Relaxed structures: amorphous Ti61Hf26Nb13 oxide

A learned potential made each cell by melting and quenching, and DFT then relaxed it at 0 K.

A cell of the glass, with its volume free (Hf9Nb4O68Ti20), relaxed in r2SCAN+rVV10:
101
Lattice="10.5936 0 0 0 10.5936 0 0 0 10.5936" pbc="T T T"
O 7.501 1.184 0.208
O 1.202 4.678 0.518
O 9.14 9.27 0.451
Hf 0.68 2.53 0.667
O 5.131 6.593 0.689
O 0.857 9.075 0.704
O 4.928 0.584 1
O 5.65 3.392 1.037
Hf 7.665 2.99 1.078
Ti 2.574 8.727 1.17
O 7.4 7.635 1.388
O 9.634 3.005 1.501
Ti 4.017 3.066 1.475
O 3.612 4.797 1.87
Nb 8.958 6.343 1.858
O 0.515 0.924 2.102
O 2.694 7.096 2.114
Nb 10.327 9.8 2.225
O 7.742 4.966 2.269
O 2.927 10.049 2.262
O 1.759 3.11 2.378
O 0.034 5.838 2.416
Nb 4.607 6.687 2.383
Ti 1.799 5.154 2.454
O 5.132 8.593 2.482
Ti 4.634 0.086 2.736
O 8.595 10.356 2.733
Ti 7.146 8.835 2.885
O 9.208 7.908 3.021
O 4.229 2.003 3.082
O 7.412 2.52 3.06
O 6.375 10.516 3.517
O 5.339 5.45 3.631
O 0.677 9.324 3.731
Ti 0.796 2.202 3.786
Hf 6.978 4.248 4.139
O 2.172 5.231 4.156
O 7.007 7.726 4.188
Hf 7.998 1.043 4.32
O 0.105 3.683 4.456
O 10.129 1.033 4.625
O 4.055 0.093 4.734
O 8.632 5.432 4.699
O 4.078 7.518 4.929
O 2.151 2.216 5.029
Ti 4.154 2.036 5.066
O 5.89 2.574 5.195
Hf 8.8 7.426 5.2
O 8.25 3.009 5.423
O 8.775 9.511 5.403
O 3.895 4.068 5.624
Ti 4.509 5.837 5.744
Hf 0.269 9.921 5.661
O 6.34 5.325 5.804
Ti 4.116 9.116 5.806
Hf 1.855 4.173 5.908
Ti 9.461 4.221 5.921
O 0.025 7.966 6.101
O 5.874 9.221 6.144
O 7.428 0.71 6.179
O 0.285 5.528 6.175
O 2.206 9.603 6.443
O 2.623 6.132 6.693
O 0.157 2.987 6.838
O 7.732 7.523 6.818
O 4.272 1.654 6.947
Ti 7.416 9.537 6.976
Ti 1.074 6.837 7.214
Hf 6.341 2.008 7.34
O 10.369 0.099 7.52
O 5.032 6.354 7.516
O 8.779 5.05 7.634
Ti 6.801 5.599 7.624
O 4.081 8.71 7.785
O 2.539 3.622 7.968
O 6.322 3.941 7.955
Nb 10.073 1.868 8.208
O 8.332 2.14 8.19
O 6.55 0.091 8.273
Ti 2.538 9.503 8.357
O 0.991 8.52 8.638
Ti 3.48 2.143 8.659
O 0.677 5.806 8.718
O 8.661 9.024 8.695
O 2.448 0.665 8.808
O 5.212 1.907 9.247
O 6.827 6.735 9.238
Hf 4.796 7.373 9.329
O 0.033 3.361 9.428
Ti 9.498 4.989 9.36
Ti 2.08 4.777 9.519
Ti 10.204 9.61 9.547
O 3.295 6.027 9.581
O 10.525 0.864 9.953
Ti 6.074 0.412 10.125
O 8.15 4.222 10.148
O 3.372 8.797 10.125
O 6.148 9.026 10.135
Ti 7.733 8.105 10.173
O 2.887 2.836 10.444
O 9.278 6.542 10.551

A cell of the glass, with its volume free (Hf8Nb4O66Ti20), relaxed in r2SCAN+rVV10:
98
Lattice="10.4606 0 0 0 10.4606 0 0 0 10.4606" pbc="T T T"
O 2.368 1.243 0.291
Hf 7.961 7.681 0.422
O 5.363 0.715 0.451
Ti 10.25 4.751 0.46
Ti 3.343 10.23 0.521
O 6.616 4.119 0.671
O 10.23 2.828 0.798
O 9.946 8.128 0.787
O 2.092 8.893 0.778
O 8.816 5.668 0.986
Ti 1.895 2.784 1.14
O 9.9 0.163 1.326
O 4.398 7.788 1.328
O 3.616 3.295 1.647
O 6.721 9.194 1.558
O 1.195 4.786 1.807
O 6.732 6.697 1.844
O 7.614 1.381 2.114
Ti 6.088 0.563 2.173
O 4.002 10.3 2.244
Ti 7.44 4.95 2.346
Hf 9.574 1.81 2.559
Ti 10.18 8.981 2.554
O 1.288 2.115 2.737
Nb 5.7 8.109 2.739
O 8.691 3.676 2.942
O 3.485 5.605 3.077
O 0.942 7.562 3.059
O 8.679 8.283 3.1
Ti 4.229 3.938 3.238
O 6.001 4.333 3.215
Ti 1.666 5.913 3.19
O 5.205 1.711 3.683
O 9.821 0.057 3.777
O 8.421 5.807 3.838
O 5.977 9.872 3.769
O 3.935 8.249 3.96
Ti 3.839 10.097 4.072
O 2.248 0.259 4.385
O 0.676 4.865 4.415
O 6.2 7.232 4.405
O 10.007 2.541 4.515
O 3.076 3.385 4.654
Hf 1.479 2.015 4.819
Nb 9.355 4.347 4.801
Hf 8.373 7.49 5.04
Ti 6.017 1.101 5.208
O 7.818 1.36 5.297
Ti 4.478 7.06 5.357
O 4.735 5.15 5.48
O 2.54 6.382 5.47
Ti 9.104 0.098 5.562
O 10.256 8.536 5.589
O 4.557 0.03 5.82
O 7.699 9.292 5.781
O 7.53 4.514 5.907
O 0.34 0.828 6.104
O 9.689 6.165 6.059
Ti 2.883 4.61 6.248
O 5.593 2.52 6.328
Ti 0.957 7.279 6.401
Ti 5.903 4.229 6.589
O 2.33 8.757 6.616
O 1.81 3.018 6.677
O 9.67 3.795 6.771
O 7.425 7.024 6.815
O 4.751 7.846 6.873
Ti 3.897 9.658 7.429
O 1.494 5.367 7.499
Hf 0.879 9.962 7.49
O 9.145 10.056 7.624
Hf 8.537 5.519 7.707
O 2.692 0.417 7.832
O 3.926 4.61 7.764
Hf 7.502 8.762 7.899
O 6.003 10.217 7.927
O 0.512 7.832 8.03
Nb 0.526 3.323 8.102
O 6.67 4.734 8.329
O 0.102 1.65 8.609
O 8.588 7.086 9.02
O 5.076 2.515 9.133
O 9.673 4.471 9.116
Ti 2.47 5.512 9.125
O 2.779 7.309 9.122
Ti 6.189 1 9.306
O 7.78 1.723 9.427
O 4.095 9.364 9.444
O 6.211 7.593 9.543
O 0.564 9.802 9.475
O 1.732 3.757 9.694
Nb 5.489 4.196 9.749
O 7.95 9.527 9.823
Hf 9.376 0.492 9.869
Ti 4.493 7.563 10.03
Ti 0.98 8.058 10.059
O 4.175 5.52 10.17
O 0.945 6.122 10.16

A cell of the glass, with its volume free (Hf9Nb4O68Ti20), relaxed in r2SCAN+rVV10:
101
Lattice="10.5602 0 0 0 10.5602 0 0 0 10.5602" pbc="T T T"
O 8.819 5.238 0.227
Hf 6.834 5.963 0.189
Hf 9.14 0.492 0.517
O 2.801 6.06 0.489
O 0.419 1.841 0.62
Ti 9.625 7.638 0.623
Ti 9.813 3.617 0.669
O 7.753 7.833 0.83
Hf 6.194 9.291 0.768
Ti 3.91 1.555 1.015
O 10.173 9.332 1.039
O 8.491 2.36 1.101
O 3.32 8.469 1.131
O 4.864 0.182 1.619
O 0.289 6.755 1.564
O 0.532 3.941 1.968
Ti 2.053 6.877 1.951
O 4.229 2.99 2.104
O 6.026 5.848 2.05
O 7.545 10.444 2.107
O 2.565 0.767 2.26
O 9.796 0.664 2.525
Ti 3.568 9.613 2.602
O 5.557 8.718 2.721
Hf 0.888 1.903 2.757
O 7.07 3.501 2.825
O 1.685 8.641 2.836
Nb 8.074 1.893 3.185
O 3.599 6.927 3.159
Ti 0.029 9.487 3.18
O 9.142 5.802 3.428
Ti 5.391 3.25 3.503
O 9.089 8.555 3.541
Nb 5.439 6.556 3.593
O 6.11 1.515 3.746
O 9.625 2.889 3.701
Ti 10.519 4.785 3.652
O 1.428 6.056 3.666
Hf 7.232 9.416 3.93
O 0.799 0.305 4.186
O 1.784 3.062 4.216
O 7.005 7.379 4.254
O 3.521 9.351 4.408
O 5.229 4.892 4.456
O 8.034 0.636 4.714
Hf 2.333 7.639 4.738
O 0.495 8.583 5.076
Hf 9.008 6.968 5.16
O 4.603 2.433 5.292
O 5.808 10.077 5.321
O 10.321 5.039 5.507
O 7.281 3 5.557
O 4.29 7.2 5.572
Ti 2.752 2.606 5.659
O 2.562 0.861 5.791
Nb 6.269 1.41 5.872
O 8.182 8.685 6.012
O 7.506 5.9 6.099
Nb 1.018 10.336 6.123
Ti 4.557 9.133 6.33
O 10.037 0.749 6.425
O 3.031 4.421 6.355
O 1.834 6.521 6.355
Ti 1.111 4.708 6.701
Ti 7.076 4.357 6.819
O 2.594 8.92 6.798
Ti 3.981 5.904 6.89
O 1.268 2.906 7.111
O 9.505 6.841 7.244
O 7.287 0.549 7.397
O 5.74 8.22 7.361
O 4.513 0.108 7.514
O 5.359 4.871 7.537
Ti 7.581 7.768 7.581
O 0.068 9.211 7.566
O 5.786 2.385 7.717
Ti 9.092 10.38 7.761
O 8.525 4.126 7.871
O 1.685 0.515 8.031
Hf 1.091 7.554 8.019
O 0.734 5.451 8.28
O 3.361 6.591 8.429
O 8.241 8.961 8.701
Ti 9.379 5.455 8.788
Ti 3.086 10.209 8.843
Ti 5.96 0.678 8.889
O 7.581 6.326 8.855
Ti 4.764 3.493 8.996
O 9.758 0.816 9.144
Hf 1.26 2.154 9.161
O 2.982 3.313 9.2
O 2.29 8.627 9.391
O 10.39 3.665 9.543
O 10.286 7.255 9.581
O 4.901 9.859 9.729
O 5.146 1.934 10.074
O 7.236 0.179 10.184
O 2.715 0.919 10.167
O 5.57 4.568 10.153
Ti 3.637 7.373 10.163
O 5.457 7.46 10.435

A cell of the glass, with its volume free (Hf8Nb4O66Ti20), relaxed in r2SCAN+rVV10:
98
Lattice="10.7147 0 0 0 10.7147 0 0 0 10.7147" pbc="T T T"
O 2.971 10.096 0.008
O 10.483 10.371 0.195
O 5.033 0.74 0.339
Ti 7.775 6.376 0.31
Ti 9.115 8.983 0.327
O 6.001 6.05 0.381
O 9.821 7.317 0.365
O 5.111 3.636 0.527
O 2.569 2.314 0.591
O 0.89 5.132 0.647
O 7.755 2.36 0.783
O 10.178 2.594 0.754
Ti 4.794 9.591 0.912
O 8.932 4.84 0.989
O 3.227 5.716 1.083
Nb 0.815 1.395 1.158
Ti 2.03 8.807 1.277
Ti 4.936 5.159 1.597
Ti 2.026 4.352 2.048
O 3.628 8.554 1.955
O 6.178 9.371 2.028
Hf 10.177 6.11 2.086
O 8.081 6.895 2.111
O 1.563 10.466 2.122
O 8.982 9.3 2.153
O 0.656 8.016 2.311
Ti 8.729 2.227 2.419
O 10.093 0.886 2.504
O 1.453 2.58 2.666
O 7.552 0.821 2.939
O 3.714 4.168 2.89
O 5.89 5.638 3.083
O 1.054 5.232 3.17
Ti 7.435 9.675 3.299
Hf 10.701 9.796 3.353
O 9.936 3.114 3.609
O 7.51 3.145 3.67
Ti 7.403 6.348 3.797
O 9.191 5.603 3.86
O 5.048 2.063 4.125
Ti 0.809 2.566 4.517
O 7.317 8.061 4.465
Ti 6.714 1.551 4.565
Ti 4.063 3.535 4.561
O 9.101 9.914 4.574
O 0.725 0.747 4.804
O 1.273 9.003 4.798
O 6.645 10.401 4.956
O 2.494 2.888 5.131
Hf 8.78 3.923 5.134
O 7.353 5.421 5.511
O 8.332 1.851 5.708
O 3.363 0.124 5.767
O 4.472 4.813 5.763
O 10.669 3.581 5.949
Ti 8.143 9.158 5.955
Nb 1.656 10.241 6.057
O 9.821 8.361 6.346
O 5.982 2.009 6.482
O 2.069 4.816 7.049
O 9.702 6.013 7.218
O 0.34 0.337 7.349
Hf 4.644 0.679 7.281
O 8.207 3.747 7.263
O 8.045 10.352 7.338
Ti 7.622 1.948 7.41
Ti 3.754 5.43 7.361
O 7.368 7.807 7.385
Ti 0.323 4.655 7.523
Hf 7.476 5.75 7.496
O 1.571 8.713 7.535
O 5.058 9.458 7.606
O 3.683 7.152 7.739
Nb 10.635 7.745 7.866
O 5.642 5.079 8.129
O 3.005 0.094 8.36
O 6.285 0.671 8.635
O 0.882 6.278 8.75
Hf 6.811 9.296 8.733
O 4.193 2.271 8.794
Hf 3.401 8.814 8.807
Nb 10.342 0.37 9.025
O 8.972 1.648 8.955
O 10.586 3.763 8.975
O 9.852 9.073 8.983
O 6.843 2.949 9.305
O 3.397 4.856 9.297
O 8.144 5.406 9.407
Ti 5.107 3.817 9.462
O 1.158 1.234 9.782
O 5.124 8.767 10.036
Ti 3.208 1.197 10.06
Hf 8.878 3.595 10.059
Ti 2.11 5.888 10.195
O 7.65 8.033 10.16
O 2.273 7.764 10.316
Ti 6.726 1.248 10.425
O 7.72 10.418 10.414

A cell of the glass, with its volume free (Hf9Nb4O68Ti20), relaxed in r2SCAN+rVV10:
101
Lattice="10.6139 0 0 0 10.6139 0 0 0 10.6139" pbc="T T T"
O 10.242 2.505 0.083
O 1.363 4.303 0.146
O 5.044 8.347 0.065
Ti 2.668 2.943 0.371
O 5.155 1.067 0.64
Hf 8.592 3.477 0.753
O 0.091 10.344 0.787
O 7.531 6.991 0.865
O 3.063 9.566 0.986
O 6.922 9.81 1.01
Hf 0.607 6.054 1.102
O 2.429 6.893 1.083
O 4.032 3.543 1.259
O 7.626 1.736 1.387
Nb 5.019 9.83 1.438
O 2.011 1.734 1.627
O 9.366 5.155 1.619
Ti 1.654 0.007 1.736
Nb 8.78 8.774 1.736
O 6.917 4.225 1.865
O 10.289 7.759 1.922
Hf 5.56 2.532 2.128
Ti 7.596 5.898 2.331
O 9.546 2.82 2.722
O 4.355 0.857 2.943
O 8.919 10.281 2.898
O 5.187 8.873 2.984
O 0.89 5.462 3.144
O 7.743 7.875 3.098
Ti 8.492 1.369 3.27
O 0.998 10.346 3.375
O 6.121 5.967 3.599
Ti 10.135 4.294 3.707
O 6.739 1.697 3.753
O 4.655 3.321 3.77
O 8.659 5.339 4.037
O 3.465 5.949 4.026
Ti 1.752 6.664 4.353
Hf 6.172 7.835 4.391
O 2.54 8.385 4.374
Ti 3.72 1.583 4.512
O 2.269 2.78 4.57
Ti 4.693 4.882 4.72
O 0.13 7.823 4.9
O 8.763 1.626 5.114
Ti 0.758 9.73 5.081
O 2.889 0.154 5.253
O 0.014 3.788 5.315
O 6.601 3.882 5.331
Ti 7.529 5.468 5.554
O 7.805 7.435 5.552
Ti 6.948 2.094 5.655
O 5.297 9.205 5.696
O 1.623 5.737 5.865
Ti 3.383 8.964 5.882
O 5.056 1.67 5.962
Ti 1.782 3.673 6.034
O 5.691 6.22 5.953
O 9.514 9.7 5.969
O 0.546 0.769 6.122
O 3.733 4.27 6.272
Ti 9.387 7.951 6.306
O 7.238 0.305 6.647
O 1.68 9.145 6.686
O 3.562 7.303 6.767
O 8.422 5.223 7.012
Hf 9.288 0.92 7.111
O 2.604 2.25 7.114
O 7.866 2.683 7.309
O 0.106 7.287 7.491
Nb 5.695 10.14 7.454
Hf 1.855 0.395 7.667
Nb 4.397 2.831 7.75
O 3.79 10.191 7.659
Hf 1.975 6.592 7.807
O 5.631 4.296 7.868
Ti 5.164 6.384 7.852
O 1.366 4.636 8.045
O 5.764 8.119 7.955
O 10.59 2.278 8.1
O 8.587 8.146 8.115
Ti 7.51 4.207 8.402
O 0.046 10.177 8.449
O 5.544 1.418 8.456
O 6.711 6.084 8.977
O 3.694 6.383 9.101
Ti 10.264 8.248 9.081
O 6.591 9.925 9.123
O 8.719 0.861 9.209
Ti 0.195 3.747 9.157
O 1.871 8.245 9.218
O 3.602 3.113 9.346
O 9.145 4.445 9.471
O 1.771 1.122 9.631
Hf 7.093 7.98 9.679
O 7.095 3.121 9.94
Ti 10.544 0.84 9.951
O 10.597 6.699 9.974
Hf 6.909 1.044 10.106
Ti 3.204 7.822 10.422
O 8.925 8.783 10.389

A cell of the glass, with its volume free (Hf8Nb6O69Ti19), relaxed in r2SCAN+rVV10:
102
Lattice="10.6501 0 0 0 10.6501 0 0 0 10.6501" pbc="T T T"
Nb 3.442 1.954 0.08
O 2.58 5.914 0.125
O 7.053 0.047 0.219
O 4.257 0.282 0.432
O 9.635 0.857 0.356
O 7.636 2.59 0.547
Nb 0.689 5.232 0.488
O 7.789 7.802 0.549
O 9.542 6.029 0.732
O 5.279 6.941 0.763
O 4.315 3.499 0.964
O 10.205 3.64 0.984
Hf 8.315 4.375 1.184
Ti 0.216 1.629 1.261
O 2.86 8.497 1.281
O 10.17 8.534 1.274
Ti 8.042 0.8 1.477
O 1.17 10.62 1.796
O 1.659 4.401 2.045
O 2.75 1.914 2.056
O 1.026 6.773 2.105
Ti 1.276 8.654 2.117
O 7.236 5.848 2.224
Nb 8.64 7.637 2.175
O 8.363 9.799 2.459
Ti 5.478 6.586 2.583
Nb 3.511 3.69 2.656
O 9.689 1.608 2.781
O 4.101 5.513 2.808
O 6.99 1.302 3.003
O 8.154 3.685 3.085
Ti 2.403 0.376 3.25
O 9.424 6.112 3.346
O 4.171 0.194 3.534
O 4.868 8.055 3.523
Hf 0.742 5.449 3.635
O 7.378 7.946 3.583
O 4.736 2.854 3.751
O 1.825 9.211 3.81
Ti 5.561 1.178 4.092
O 10.49 3.738 4.25
Ti 7.861 5.205 4.164
Ti 9.081 2.452 4.321
O 9.873 8.776 4.273
Ti 8.277 9.708 4.315
O 1.627 1.399 4.453
O 2.321 4.206 4.515
O 6.181 5.98 4.519
O 6.305 9.975 4.809
O 1.432 6.67 5.013
Nb 5.852 7.851 5.092
O 8.568 0.675 5.242
O 7.77 3.553 5.445
Ti 1.246 2.856 5.545
Hf 0.774 8.565 5.562
O 8.569 5.79 5.74
O 4.179 6.86 5.797
O 5.589 1.519 5.968
O 10.175 2.304 6.024
Ti 2.956 5.394 6.025
O 7.794 8.409 5.967
O 4.04 4.161 6.536
O 2.358 9.203 6.741
Ti 6.207 10.509 6.739
O 5.405 8.737 6.781
O 10.626 10.101 6.787
O 2.443 2.106 6.873
O 1.206 4.248 6.949
Ti 8.583 7.161 7.048
O 10.472 7.366 7.008
Ti 7.822 4.401 7.11
Hf 9.346 0.974 7.281
O 2.321 6.386 7.526
Hf 4.473 2.439 7.587
O 6.985 6.173 7.619
Hf 3.726 7.893 7.555
O 7.597 0.093 7.835
O 6.161 3.699 7.846
O 9.375 5.228 7.937
O 4.924 0.256 7.975
Ti 0.484 5.738 7.98
O 8.375 2.773 8.265
Hf 1.467 10.219 8.332
O 0.305 1.373 8.453
Ti 1.593 2.765 8.598
O 8.383 7.808 8.848
O 4.611 6.659 8.953
O 2.746 0.959 9.065
O 3.308 3.318 9.11
O 2.786 8.656 9.239
O 0.807 4.384 9.406
Ti 6.963 3.077 9.472
O 0.041 9.408 9.455
O 5.42 2.009 9.582
Hf 6.6 6.91 9.577
O 5.642 8.791 9.584
O 0.441 6.789 9.653
Ti 5.568 10.551 9.832
O 7.151 4.892 10.137
Ti 9.792 8.046 10.091
Nb 3.572 7.393 10.545
O 1.516 2.299 10.626
